Relaxed structures: amorphous Co78B15Zr7

A learned potential made each cell by melting and quenching, and DFT then relaxed it at 0 K.

A cell of the glass, with its volume free (B15Co77Zr7), relaxed in r2SCAN:
99
Lattice="10.2461 0 0 0 10.2461 0 0 0 10.2461" pbc="T T T"
Co 2.559 1.665 0.113
Co 8.426 9.313 0.079
Co 1.086 6.661 0.203
Co 3.874 9.572 0.224
Co 4.263 3.661 0.273
Co 6.943 7.143 0.309
Co 6.584 4.808 0.423
Co 6.3 2.525 0.824
B 4.971 8.099 0.835
Co 8.763 5.75 0.894
Co 4.864 6.168 1.049
Co 0.047 8.467 1.042
Co 8.664 1.9 1.156
B 2.367 3.403 1.2
B 9.24 3.796 1.183
Co 1.859 10.029 1.4
Zr 6.549 10.182 1.444
Co 2.85 5.443 1.584
B 8.295 7.75 1.6
Co 0.653 4.708 1.701
Co 2.674 7.802 1.765
Co 0.973 2.013 2.053
B 4.296 9.045 2.213
Co 9.659 0.119 2.294
Zr 3.751 1.418 2.345
Co 7.511 3.889 2.436
Co 4.834 4.103 2.437
B 6.192 5.595 2.531
Co 6.232 7.687 2.457
Co 10.136 6.855 2.569
B 1.125 8.798 2.864
B 8.082 1.736 3.055
Co 9.642 3.263 3.235
B 1.265 0.345 3.272
Co 2.303 3.703 3.261
B 1.788 5.586 3.278
Co 7.972 6.265 3.279
Co 8.354 8.817 3.32
Co 6.046 2.269 3.416
Co 2.966 9.386 3.819
Co 5.548 9.45 3.756
Zr 4.246 6.727 3.968
Co 1.604 7.256 4.109
Co 10.235 5.192 4.333
Co 9.657 1.184 4.39
Co 7.191 0.618 4.511
Co 6.092 4.709 4.48
Co 1.944 1.709 4.589
Co 4.206 3.261 4.554
Co 0.659 9.39 4.799
Co 4.522 0.873 4.851
Co 7.923 3.137 4.854
Co 9.429 7.37 4.907
Co 6.87 7.864 4.934
Co 8.048 5.531 5.564
Co 10.169 3.153 5.714
Co 8.647 9.518 5.674
Zr 2.228 4.772 5.8
Co 4.758 8.762 5.834
B 0.911 6.848 5.913
Co 2.446 8.082 6.142
Co 5.975 2.387 6.213
Co 2.503 0.098 6.326
Co 3.57 2.213 6.539
B 1.556 2.288 6.475
B 6.708 4.31 6.528
Co 6.051 6.394 6.547
Co 0.24 0.621 6.609
Co 8.257 1.472 6.566
Co 4.705 4.525 6.686
B 4.546 0.436 6.77
Co 9.837 5.723 6.94
Co 6.497 10.21 6.859
Co 8.072 7.627 6.996
Co 0.088 8.331 6.989
Co 8.486 3.729 7.328
Co 3.989 6.97 7.261
Co 0.935 3.741 7.852
Co 1.528 6.455 8.021
Co 3.863 9.249 8.021
B 3.244 5.407 8.136
Co 8.769 9.763 8.105
Co 1.819 1.518 8.292
Co 9.665 1.931 8.392
Co 3.451 3.437 8.376
Co 7.569 5.69 8.42
Co 6.19 3.524 8.491
Zr 6.163 8.378 8.701
Co 5.124 5.58 8.968
Zr 1.51 9.097 8.994
Zr 4.876 1.282 9.058
Co 9.277 7.381 9.059
Co 7.536 1.157 9.238
Co 9.966 5.078 9.271
Co 8.24 3.503 9.655
Co 3.398 7.203 9.652
Co 2.133 4.695 9.75
Co 0.076 0.619 10.213
Co 0.489 2.992 10.179

A cell of the glass, with its volume free (B15Co79Zr7), relaxed in r2SCAN:
101
Lattice="10.296 0 0 0 10.296 0 0 0 10.296" pbc="T T T"
Co 5.494 6.634 0.109
Zr 5.914 9.311 0.297
Co 1.522 9.752 0.331
Co 3.951 3.114 0.629
Zr 6.511 4.129 0.581
Zr 9.529 4.219 0.569
B 1.897 1.445 0.7
Co 1.506 3.365 0.745
Co 2.18 5.834 0.743
Co 3.634 0.469 0.802
Co 8.458 1.781 0.822
Co 3.428 8.137 0.859
Co 6.029 1.626 1.039
Co 9.769 6.87 0.962
Co 9.13 9.39 1.26
B 7.46 0.302 1.707
Co 0.323 1.036 1.766
Co 4.649 5.461 1.89
Co 7.263 6.859 1.864
B 5.221 7.495 1.883
Co 1.156 8.02 1.859
B 4.529 1.164 2.341
Co 2.74 4.364 2.534
Co 2.556 1.986 2.55
Co 4.675 9.32 2.641
Co 0.841 5.723 2.699
Co 2.34 9.762 2.804
Co 7.514 3.023 2.867
Co 8.737 5.272 2.857
Co 3.185 6.993 2.924
Co 7.322 8.926 2.866
Co 5.017 3.02 2.983
Co 8.692 0.927 3.156
Co 9.356 7.5 3.195
Co 6.296 0.831 3.341
Co 6.556 5.123 3.343
Zr 0.024 3.193 3.431
Co 10.18 9.546 3.54
B 1.103 0.961 3.678
Co 5.493 7.254 3.839
B 3.317 3.172 4.121
Co 3.905 0.997 4.242
Co 1.392 7.632 4.238
Co 4.43 4.935 4.328
B 5.899 9.309 4.278
B 6.269 3.653 4.72
Co 2.044 4.85 4.764
Co 3.773 9.035 4.788
Co 10.057 5.83 4.873
Co 7.745 7.2 4.887
Co 7.665 2.071 5.026
Co 1.951 2.17 5.049
Co 7.955 9.752 5.077
Co 8.237 4.416 5.203
Co 9.85 1.247 5.309
Co 3.528 6.788 5.308
Co 1.414 10.02 5.261
Co 5.724 0.522 5.649
Co 4.579 2.844 5.727
Co 9.882 8.269 5.737
Co 6.15 5.597 5.802
B 2.209 8.341 5.907
Co 0.341 3.623 5.981
Co 5.782 8.31 6.017
Zr 3.364 0.599 6.904
Co 6.678 3.438 6.858
Co 4.048 5.167 6.894
Co 8.703 6.318 6.92
Co 7.591 0.84 7.028
Co 2.522 3.434 7.028
Zr 1.443 6.147 7.016
B 6.845 6.948 7.106
Co 0.956 1.593 7.245
Co 3.721 8.074 7.198
B 5.613 1.783 7.341
Co 8.989 2.585 7.311
B 9.609 4.669 7.306
Co 9.723 10.176 7.283
Co 7.898 8.68 7.394
Co 1.345 8.805 7.573
B 9.826 7.773 7.766
Co 5.801 10.014 7.953
Co 6.05 5.39 8.325
Co 4.636 3.345 8.406
Co 5.585 7.808 8.383
Co 0.539 3.567 8.548
B 1.436 0.148 8.659
Co 8.179 4.387 8.652
Co 7.021 2.279 8.945
Co 10.189 5.99 9.015
Co 3.591 6.65 9.045
Co 3.388 9.397 9.087
Co 2.495 1.928 9.174
Co 2.596 4.465 9.175
Co 4.857 1.274 9.314
Co 8.109 0.197 9.369
Co 9.895 8.963 9.378
Zr 7.909 7.036 9.479
Co 0.046 1.353 9.64
Co 1.523 7.561 9.626
B 4.409 4.941 9.932

A cell of the glass, with its volume free (B15Co77Zr7), relaxed in r2SCAN:
99
Lattice="10.2246 0 0 0 10.2246 0 0 0 10.2246" pbc="T T T"
Co 0.816 1.299 0.091
Co 5.622 2.491 0.202
Co 4.095 4.727 0.184
Co 6.056 0.13 0.596
B 9.668 2.84 0.617
Co 2.882 2.783 0.663
Co 6.562 8.023 0.783
Co 0.672 6.831 0.986
Co 8.406 9.819 0.989
B 2.072 4.807 1.136
Co 7.777 3.397 1.192
Co 2.995 6.597 1.246
Co 7.497 5.737 1.39
Co 9.65 4.894 1.49
Co 0.458 9.269 1.618
Co 2.117 0.699 1.919
Co 9.556 1.271 1.945
Co 4.509 1.523 2.017
Co 5.254 6.3 1.975
Co 8.849 7.589 1.993
Zr 4.267 9.052 2.049
Co 0.981 3.133 2.125
Co 5.725 3.863 2.111
Co 6.921 1.537 2.185
B 1.948 7.995 2.213
B 2.893 2.528 2.728
Co 3.613 4.652 2.682
B 6.965 7.222 2.713
Co 7.101 9.323 2.79
Co 1.391 5.443 2.978
Co 8.779 3.012 3.251
Co 9.413 9.612 3.544
B 8.124 0.896 3.637
Co 3.267 7.151 3.606
Co 0.43 7.466 3.612
Co 9.17 5.587 3.657
Co 1.797 9.346 3.803
Co 5.52 0.432 3.908
Co 0.763 1.454 3.864
B 0.276 3.824 3.946
Co 4.696 2.805 4.045
Co 3.187 1.022 4.104
Co 5.693 7.879 4.106
Co 2.269 3.492 4.345
Zr 6.62 5.144 4.327
Co 8.244 7.658 4.425
Co 6.952 2.28 4.604
B 2.643 5.568 4.648
B 4.076 4.543 4.782
Co 7.244 9.793 5.194
Co 0.722 5.223 5.34
Co 9.198 1.119 5.419
Co 8.926 3.871 5.418
Co 0.126 8.984 5.585
Zr 3.919 9.127 5.562
Co 4.42 6.372 5.658
Co 1.86 7.315 5.721
Co 1.635 0.586 5.963
Co 0.74 2.717 6.047
Co 5.406 1.309 6.25
Co 3.3 2.192 6.193
Co 6.617 7.244 6.208
B 7.233 3.063 6.336
Co 5.322 3.769 6.254
Co 9.147 6.428 6.283
Zr 2.799 4.661 6.936
Co 8.468 8.639 6.952
B 1.913 9.058 7.116
Co 7.534 0.911 7.168
Co 7.59 4.915 7.209
B 0.877 6.164 7.227
Co 6.029 9.271 7.209
Co 8.87 2.675 7.47
B 5.05 7.479 7.54
Co 0.176 4.365 7.658
Co 3.098 7.44 7.745
Co 3.343 0.291 7.786
Co 0.495 7.908 7.835
Co 5.234 5.487 7.904
Zr 10.134 0.305 7.999
Co 1.781 2.355 8.33
Co 6.569 3.063 8.26
Co 4.191 2.844 8.477
Co 5.665 0.93 8.647
Zr 7.36 7.007 8.808
Co 7.565 9.639 9.046
B 10.011 2.584 9.059
Co 9.923 6.112 9.203
Co 4.93 8.985 9.204
B 2.665 3.954 9.261
Co 2.083 5.976 9.255
Co 8.577 4.212 9.396
Co 8.164 1.651 9.8
Co 4.649 6.888 9.795
Co 9.504 8.369 9.824
Zr 2.136 8.806 9.828
Co 6.288 4.756 9.91
Co 0.845 4.016 9.99
Co 3.699 0.811 10.072

A cell of the glass, with its volume free (B15Co79Zr7), relaxed in r2SCAN:
101
Lattice="10.309 0 0 0 10.309 0 0 0 10.309" pbc="T T T"
Co 8.249 4.371 0.097
Co 3.677 5.207 0.151
Co 8.848 0.211 0.476
Co 5.31 1.137 0.547
Co 6.013 5.102 0.483
Co 9.311 8.245 0.711
Co 10.219 6.042 0.84
Co 7.674 6.676 1.014
Co 2.726 1.325 1.18
Co 4.135 3.156 1.316
Co 2.32 6.628 1.296
Co 6.496 9.03 1.346
Zr 3.605 9.078 1.26
Co 9.199 2.437 1.361
Co 6.54 3.161 1.445
Zr 1.395 3.858 1.439
Co 0.871 9.741 1.521
B 0.669 7.644 1.835
Co 7.27 1.053 2.026
Co 5.112 6.707 2.074
B 5.123 4.713 2.201
Co 9.134 4.713 2.217
Co 8.601 9.433 2.517
Co 0.808 1.501 2.574
Co 4.96 1.011 2.804
Co 3.329 4.983 3.043
Co 6.983 5.286 2.996
B 3.399 6.987 2.971
Co 9.11 6.989 3.07
B 9.869 3.011 3.232
Co 1.011 6.015 3.22
Co 2.023 8.317 3.233
B 0.019 8.641 3.174
Co 7.854 3.094 3.344
Co 2.879 0.307 3.481
Co 2.869 2.644 3.471
Co 6.827 7.65 3.46
Co 5.28 3.376 3.615
Co 4.595 8.615 3.621
Co 9.006 1.078 3.885
Co 6.726 9.891 3.853
Co 0.774 10.174 4.316
Co 9.551 4.745 4.529
Co 5.17 5.854 4.468
Co 6.584 1.706 4.644
B 4.38 1.81 4.658
Co 0.646 2.432 4.808
Co 8.804 9.045 4.785
Co 1.685 4.576 4.916
Co 2.92 6.599 4.917
Co 7.745 6.332 5.112
Co 6.872 4.061 5.236
Co 2.863 9.11 5.32
Zr 0.539 7.588 5.422
Co 4.974 10.258 5.383
Co 3.861 3.73 5.54
Co 2.694 1.342 5.755
Co 8.709 2.592 5.758
Co 4.741 7.784 5.831
Co 6.939 8.509 6.095
Co 10.051 0.66 6.223
B 10.255 3.846 6.186
Co 7.396 0.494 6.433
Co 5.13 2.074 6.63
B 1.577 9.924 6.612
Co 5.807 5.218 6.809
B 8.858 9.381 6.815
Co 8.475 4.93 6.931
Co 1.718 3.355 6.955
Co 0.528 5.533 7.034
B 7.065 6.738 7.039
Co 8.976 7.377 6.999
B 5.67 9.506 7.287
Zr 3.316 5.522 7.39
Co 3.706 10.094 7.44
B 3.302 2.358 7.532
Co 7.32 2.905 7.544
Co 2.344 8.053 7.465
Co 5.331 7.485 7.936
Co 0.199 9.208 7.9
Co 1.479 1.157 7.972
B 0.48 7.245 8.018
Co 8.97 0.796 8.393
Co 6.201 0.856 8.415
Zr 9.987 3.395 8.682
Co 7.041 5.729 8.809
Zr 7.696 8.583 8.911
Zr 5.261 3.43 9.015
Co 9.374 6.138 9.049
Co 3.647 1.27 9.308
Co 2.481 3.282 9.33
Co 1.546 5.572 9.356
Co 4.986 9.442 9.4
Co 2.23 9.752 9.449
Co 3.355 7.375 9.462
B 0.101 9.819 9.761
Co 7.594 2.096 9.906
Co 0.967 7.856 9.885
B 6.891 0.175 10.222
Co 5.545 7.258 10.185
Co 0.685 1.419 10.284
